Relaxed structures: GaAs0.3125Sb0.6875/GaAs on In0.235Ga0.765As(110)

Each layer is strained to the substrate's lattice, and an alloy is one quasirandom cell.

A superlattice of the two layers (As42Ga64Sb22), relaxed in r2SCAN:
128
Lattice="8.136 0 0 0 11.506 0 0 0 33.1277" pbc="T T T"
Ga 4.073 0.105 0.977
Ga 8.134 5.69 0.979
As 2.033 4.317 1.064
As 6.108 4.31 1.107
Ga 4.076 5.726 1.117
Sb 2.031 10.056 1.105
Sb 6.104 10.058 1.063
Ga 8.127 0.155 1.156
Ga 1.945 2.953 3.112
Sb 4.08 1.511 3.16
As 8.113 1.539 3.187
Ga 6.178 3.025 3.231
As 4.095 7.097 3.188
Sb 8.122 7.119 3.165
Ga 2.144 8.549 3.229
Ga 6.004 8.594 3.199
Ga 0.006 0.171 5.237
Ga 4.156 5.775 5.263
Sb 2.03 10.067 5.348
Sb 6.105 10.083 5.341
Ga 4.06 0.121 5.354
Sb 2.032 4.304 5.352
As 6.098 4.315 5.359
Ga 8.04 5.735 5.352
Sb 4.081 1.516 7.546
Sb 8.124 1.496 7.54
Ga 6.101 3.097 7.54
Sb 4.088 7.124 7.534
Sb 8.12 7.119 7.543
Ga 2.024 8.671 7.546
Ga 6.117 8.704 7.551
Ga 2.036 3.042 7.65
Ga 4.082 0.084 9.7
As 2.034 4.341 9.731
As 6.103 4.314 9.718
Ga 8.124 5.664 9.704
Ga 8.119 0.142 9.806
Ga 4.084 5.709 9.778
Sb 2.029 10.062 9.751
Sb 6.107 10.058 9.754
Sb 4.074 1.524 11.844
As 8.116 1.548 11.808
Ga 1.943 2.961 11.762
Ga 6.178 3.018 11.843
As 4.091 7.09 11.829
Sb 8.125 7.11 11.862
Ga 2.143 8.538 11.875
Ga 6.004 8.568 11.873
Ga 0.004 0.159 13.834
Ga 4.156 5.783 13.905
Ga 4.061 0.114 14.019
Sb 2.031 4.304 14.015
As 6.1 4.316 13.983
Sb 2.029 10.064 13.993
Sb 6.105 10.076 14.008
Ga 8.04 5.751 14.062
Sb 8.118 1.441 16.134
Ga 6.102 3.063 16.139
Sb 4.089 7.172 16.149
Sb 4.087 1.456 16.236
Sb 8.114 7.173 16.242
Ga 2.029 8.731 16.248
Ga 2.033 2.987 16.28
Ga 6.105 8.775 16.288
As 2.033 4.313 18.331
As 6.103 4.304 18.274
Ga 4.073 5.695 18.331
As 2.034 10.06 18.3
As 6.1 10.064 18.348
Ga 8.128 11.452 18.315
Ga 8.13 5.688 18.384
Ga 4.073 11.446 18.368
Ga 6.101 2.82 20.247
As 0.003 1.418 20.28
As 4.065 1.419 20.311
Ga 2.035 2.827 20.287
As 0.002 7.176 20.318
As 4.066 7.174 20.289
Ga 2.034 8.586 20.272
Ga 6.103 8.574 20.297
As 6.103 4.289 22.238
As 2.034 4.291 22.265
Ga 0.001 5.707 22.279
Ga 4.068 5.709 22.266
As 2.035 10.048 22.255
As 6.102 10.048 22.266
Ga 0 11.467 22.267
Ga 4.069 11.466 22.281
Ga 6.102 2.843 24.236
Ga 2.034 8.586 24.233
Ga 6.103 8.586 24.241
As 0 1.421 24.252
As 4.069 1.423 24.253
Ga 2.035 2.841 24.251
As 0 7.165 24.252
As 4.069 7.165 24.251
As 2.034 4.291 26.237
As 6.102 4.289 26.233
Ga 0 5.711 26.23
Ga 4.069 5.715 26.241
As 2.035 10.049 26.21
As 6.102 10.049 26.213
Ga 0 11.468 26.236
Ga 4.069 11.465 26.223
As 0 1.404 28.236
As 4.069 1.404 28.207
Ga 2.036 2.821 28.212
Ga 6.101 2.824 28.219
As 0 7.182 28.195
As 4.069 7.179 28.224
Ga 2.034 8.601 28.194
Ga 6.103 8.602 28.192
Ga 0.001 5.693 30.145
As 2.034 4.295 30.174
As 6.104 4.294 30.193
Ga 4.068 5.699 30.197
As 2.034 10.045 30.186
As 6.103 10.045 30.18
Ga 0 11.472 30.244
Ga 4.069 11.466 30.195
As 4.066 1.491 32.124
As 0.002 7.119 32.12
Ga 2.027 8.524 32.11
Ga 6.109 8.512 32.093
As 0.004 1.477 32.218
Ga 2.035 2.886 32.182
Ga 6.103 2.879 32.209
As 4.066 7.123 32.2
